Relaxed crystal structures

CoTiTa2O8 (Cmmm), relaxed in r2SCAN+U:
{"group": "Cmmm", "cell": {"a": 6.683, "b": 6.542, "c": 6.143}, "sites": [["Co", "2a", 0, 0, 0], ["Ti", "2d", 0, 0, 0.5], ["Ta", "4l", 0, 0.5, 0.2475], ["O", "4g", 0.3107, 0, 0], ["O", "4h", 0.3033, 0, 0.5], ["O", "8n", 0, 0.2014, 0.2678]]}

CoTiTa2O8 (Immm), relaxed in r2SCAN+U:
{"group": "Immm", "cell": {"a": 6.685, "b": 6.554, "c": 6.138}, "sites": [["Co", "2a", 0, 0, 0], ["Ti", "2c", 0.5, 0.5, 0], ["Ta", "4j", 0.5, 0, 0.7549], ["O", "4e", 0.3081, 0, 0], ["O", "4f", 0.1931, 0.5, 0], ["O", "8l", 0, 0.2008, 0.2682]]}

CoTiTa2O8 (C2/m), relaxed in r2SCAN+U:
{"group": "C2/m", "cell": {"a": 9.334, "b": 6.134, "c": 4.702, "beta": 91.26}, "sites": [["Co", "2a", 0, 0, 0], ["Ti", "2b", 0, 0.5, 0], ["Ta", "4f", 0.25, 0.25, 0.5], ["O", "4i", 0.151, 0, 0.6771], ["O", "4i", 0.6559, 0, 0.7046], ["O", "8j", 0.1001, 0.2686, 0.2016]]}

CoSnTa2O8 (Cmmm), relaxed in r2SCAN+U:
{"group": "Cmmm", "cell": {"a": 6.806, "b": 6.609, "c": 6.213}, "sites": [["Co", "2a", 0, 0, 0], ["Sn", "2d", 0, 0, 0.5], ["Ta", "4l", 0, 0.5, 0.244], ["O", "4g", 0.3136, 0, 0], ["O", "4h", 0.3108, 0, 0.5], ["O", "8n", 0, 0.2041, 0.2559]]}

CoGeNb2O8 (C2/m), relaxed in r2SCAN+U:
{"group": "C2/m", "cell": {"a": 6.629, "b": 6.404, "c": 6.139, "beta": 89.9}, "sites": [["Co", "2a", 0, 0, 0], ["Ge", "2c", 0, 0, 0.5], ["Nb", "4i", 0.5239, 0, 0.2488], ["O", "4i", 0.3103, 0, 0.005], ["O", "4i", 0.2982, 0, 0.4984], ["O", "8j", -0.0004, 0.1962, 0.2744]]}

CoSnNb2O8 (C2/m), relaxed in r2SCAN+U:
{"group": "C2/m", "cell": {"a": 6.816, "b": 6.582, "c": 6.243, "beta": 89.78}, "sites": [["Co", "2a", 0, 0, 0], ["Sn", "2c", 0, 0, 0.5], ["Nb", "4i", 0.5247, 0, 0.2435], ["O", "4i", 0.3132, 0, 0.0036], ["O", "4i", 0.3096, 0, 0.5016], ["O", "8j", -0.0015, 0.204, 0.2553]]}

CoTiNb2O8 (C2), relaxed in r2SCAN+U:
{"group": "C2", "cell": {"a": 6.675, "b": 6.531, "c": 6.17, "beta": 90.01}, "sites": [["Co", "2a", 0, 0, 0], ["Ti", "2b", 0, 0.0137, 0.5], ["Nb", "4c", 0.5254, 0.007, 0.2471], ["O", "4c", 0.3102, -0.0021, 0.0048], ["O", "4c", 0.3022, -0.0021, 0.4981], ["O", "4c", -0.0029, 0.1993, 0.2677], ["O", "4c", -0.0015, 0.7964, 0.2659]]}

CoSnTa2O8 (Immm), relaxed in r2SCAN+U:
{"group": "Immm", "cell": {"a": 6.808, "b": 6.618, "c": 6.206}, "sites": [["Co", "2a", 0, 0, 0], ["Sn", "2c", 0.5, 0.5, 0], ["Ta", "4j", 0.5, 0, 0.7556], ["O", "4e", 0.313, 0, 0], ["O", "4f", 0.1881, 0.5, 0], ["O", "8l", 0, 0.2038, 0.2554]]}

CoSnTa2O8 (Cmcm), relaxed in r2SCAN+U:
{"group": "Cmcm", "cell": {"a": 6.208, "b": 13.231, "c": 6.808}, "sites": [["Co", "4c", 0, 0.1252, 0.25], ["Sn", "4c", 0, 0.626, 0.25], ["Ta", "8g", 0.2557, 0.3756, 0.25], ["O", "8f", 0, 0.1229, 0.5635], ["O", "8f", 0, 0.6266, 0.5613], ["O", "8g", 0.2544, 0.2274, 0.25], ["O", "8g", 0.2571, 0.0234, 0.25]]}

CoSnTa2O8 (C2/c), relaxed in r2SCAN+U:
{"group": "C2/c", "cell": {"a": 9.407, "b": 11.457, "c": 5.106, "beta": 90.45}, "sites": [["Co", "4e", 0, 0.6704, 0.25], ["Sn", "4e", 0, 0.1674, 0.25], ["Ta", "8f", 0.2439, 0.4142, 0.2543], ["O", "8f", 0.1376, 0.0559, 0.0705], ["O", "8f", 0.142, 0.4469, 0.574], ["O", "8f", 0.1178, 0.3068, 0.0983], ["O", "8f", 0.1173, 0.1871, 0.587]]}

CoSnTa2O8 (P-421m), relaxed in r2SCAN+U:
{"group": "P-42_1m", "cell": {"a": 4.741, "c": 12.404}, "sites": [["Sn", "2c", 0, 0.5, 0.0667], ["Co", "2c", 0, 0.5, 0.3135], ["Ta", "2c", 0, 0.5, 0.559], ["Ta", "2c", 0, 0.5, 0.8066], ["O", "4e", 0.3076, 0.8076, 0.0659], ["O", "4e", 0.3111, 0.8111, 0.3149], ["O", "4e", 0.2952, 0.7952, 0.5537], ["O", "4e", 0.2941, 0.7941, 0.8128]]}
